Relaxed surfaces of LiInSe2 (I-42d)

Miller indices refer to the conventional cell with roughly a = 5.8 Å, c = 11.6 Å. A slab's termination, or an adsorbate's site, needn't be the most stable one. Unless it was free, the lattice is the bulk crystal's, which may come from another functional.

A (110) slab (6 In, 6 Li and 12 Se atoms), relaxed in r2SCAN+rVV10:
24
Lattice="7.1042 0 0 -2.2845 6.7269 0 0 0 24.7966" pbc="T T F"
Se 3.594 2.638 6.78
Se -1.183 5.883 6.994
Li 5.87 3.363 7.356
In 3.291 0.343 7.555
Li 2.568 3.301 8.984
Se 0.163 2.5 9.245
In 4.819 6.645 9.201
Se 2.389 5.776 9.279
Se 3.595 2.467 11.221
In -1.063 3.294 11.387
Se -1.063 5.88 11.36
Li 1.313 6.683 11.382
In 2.489 3.294 13.409
Se 2.489 5.88 13.437
Li -2.239 6.683 13.414
Se 0.043 2.467 13.576
Se -1.163 5.776 15.518
Se 3.715 2.5 15.552
In 1.267 6.645 15.595
Li -0.984 3.301 15.812
In 6.843 0.343 17.242
Li 2.318 3.363 17.441
Se 2.369 5.883 17.802
Se 0.042 2.638 18.016

A (101) slab (6 In, 6 Li and 12 Se atoms), relaxed in r2SCAN+rVV10 with the first 10 atoms held:
24
Lattice="5.8515 0 0 -2.9258 6.4738 0 0 0 29.418" pbc="T T F"
Se 1.463 5.742 11.808
Li 2.926 3.829 12.39
Se 1.542 1.88 13.042
Li 0 6.405 13.695
Se -1.463 4.492 14.276
In 0 2.507 15
Se 4.309 0.558 15.652
In 2.926 5.083 16.305
Se 1.463 3.098 17.028
Li 2.926 1.185 17.61
Se 1.198 4.497 7.448
Li 2.962 6.087 7.46
Li 2.664 2.848 8.547
Se 1.515 0.693 9.047
In 0.138 5.127 9.654
Se 4.333 3.239 10.376
In -0.01 1.261 11.072
Se -1.449 5.718 18.327
Li 0.038 3.844 19.03
Se 4.469 1.805 19.536
In 2.899 6.19 20.41
In 2.531 2.2 21.121
Se 1.264 4.378 21.209
Se 1.488 0.319 22.385

A (102) slab (10 In, 10 Li and 20 Se atoms), relaxed in r2SCAN+rVV10:
40
Lattice="5.8515 0 0 0 16.4426 0 0 0 22.6723" pbc="T T F"
Se 1.38 8.156 6.817
Se 1.328 12.306 6.86
Se 1.433 4.039 7.048
Se 1.497 16.37 6.974
Li 2.784 6.217 7.21
Li 2.663 10.221 7.183
In 2.635 14.167 7.718
In 2.672 1.981 7.81
In 0.19 8.234 8.999
Se 4.441 10.301 9.025
Li 0.162 12.233 9.101
Se 4.356 6.207 9.165
Li 0.12 16.35 9.181
In 0.068 4.216 9.254
Se 4.547 14.334 9.373
Se 4.574 1.968 9.455
Li 2.989 6.216 11.223
In 3.036 10.249 11.155
Se 1.62 4.084 11.336
Se 1.464 8.194 11.326
Se 1.458 12.305 11.336
Se 1.464 16.416 11.347
Li 2.989 1.951 11.45
In 3.036 14.361 11.517
Se 4.574 6.199 13.217
Se 4.547 10.275 13.299
In 0.068 3.952 13.419
Se 4.356 1.96 13.507
Li 0.12 8.259 13.491
Li 0.162 12.377 13.571
Se 4.441 14.309 13.647
In 0.19 16.376 13.673
In 2.672 6.186 14.862
In 2.635 10.442 14.954
Li 2.784 1.95 15.463
Li 2.663 14.389 15.489
Se 1.433 4.128 15.624
Se 1.497 8.24 15.698
Se 1.328 12.304 15.812
Se 1.38 0.011 15.855

A (211) slab (8 In, 8 Li and 16 Se atoms), relaxed in r2SCAN+rVV10 with the first 12 atoms held:
32
Lattice="7.1042 0 0 -0.1254 10.9057 0 0 0 24.1951" pbc="T T F"
Li 2.285 6.224 10.36
Se -0.061 6.938 10.714
In 1.142 2.327 10.998
Se 5.835 3.126 11.387
In 6.979 9.336 11.636
Se 4.568 10.178 11.921
Li 5.837 5.439 12.274
Se 3.491 6.196 12.524
Li 4.694 1.542 12.912
Se 2.349 2.257 13.266
In 3.427 8.551 13.55
Se 1.015 9.35 13.939
Se 6.054 4.687 7.409
Se 4.705 0.679 7.771
Li 1.425 5.476 7.755
Li 7.045 0.314 7.98
Se 3.078 7.671 8.468
In 5.247 6.568 8.877
In 4.834 2.875 8.951
Se 2.43 3.87 9.359
Li 3.583 10.026 9.493
Se 1.18 10.842 9.98
In 2.279 4.65 14.262
Se 6.971 5.567 14.585
Li 1.198 0.801 15.062
Se 5.867 1.41 15.182
Li 6.83 7.933 15.538
In 5.429 3.837 15.66
Se 4.426 8.457 15.943
In 4.031 0.004 16.428
Se 3.336 4.778 16.592
Se 2.002 0.838 17.393

A (001) slab (6 In, 6 Li and 12 Se atoms), relaxed in r2SCAN+rVV10:
24
Lattice="5.8515 0 0 0 5.8515 0 0 0 31.6648" pbc="T T F"
Se 1.191 4.008 6.674
Li 0.234 5.802 8.057
In 2.527 3.384 8.573
Se 4.504 4.473 9.804
Se 1.44 1.396 9.856
Li 0.002 2.9 11.302
In 3.013 0.04 11.401
Se 1.498 4.319 12.816
Se 4.445 1.569 12.896
In 0.067 0 14.34
Li 2.952 2.957 14.35
Se 1.596 1.463 15.832
Se 4.386 4.389 15.832
In 0.067 2.926 17.325
Li 2.952 5.821 17.315
Se 4.445 1.356 18.769
Se 1.498 4.459 18.848
In 3.013 2.886 20.263
Li 0.002 0.026 20.363
Se 1.44 1.53 21.808
Se 4.504 4.304 21.861
In 2.527 5.393 23.092
Li 0.234 2.975 23.607
Se 1.191 4.769 24.991

A (110) slab (10 In, 10 Li and 20 Se atoms), relaxed in r2SCAN+rVV10 with the first 16 atoms held:
40
Lattice="7.1042 0 0 -2.2845 6.7269 0 0 0 33.0719" pbc="T T F"
Li 0 0 13.433
In 2.41 3.363 13.433
Se 2.474 5.932 13.376
Se -0.001 2.477 13.489
Se -1.144 5.84 15.445
In 3.552 0 15.502
Li -1.142 3.363 15.502
Se 3.616 2.568 15.558
Se 0.064 2.568 17.514
In 0 0 17.57
Li 2.41 3.363 17.57
Se 2.408 5.84 17.627
Li 3.552 0 19.639
Se 3.551 2.477 19.583
In -1.142 3.363 19.639
Se -1.078 5.932 19.695
Se 3.523 2.67 6.76
Se -1.252 5.92 6.97
Li 5.804 3.403 7.301
In 3.229 0.371 7.521
Li 2.509 3.324 8.977
Se 0.093 2.541 9.189
In 4.755 6.684 9.179
Se 2.326 5.809 9.251
Se 3.522 2.514 11.237
Li 3.529 0.001 11.348
In -1.133 3.34 11.325
Se -1.128 5.923 11.341
Li 7.081 0.001 21.724
In 2.419 3.34 21.747
Se 2.424 5.923 21.731
Se -0.03 2.514 21.834
Se -1.226 5.809 23.821
Se 3.645 2.541 23.883
In 1.203 6.684 23.893
Li -1.043 3.324 24.095
In 6.781 0.371 25.551
Li 2.252 3.403 25.771
Se 2.3 5.92 26.102
Se -0.029 2.67 26.312
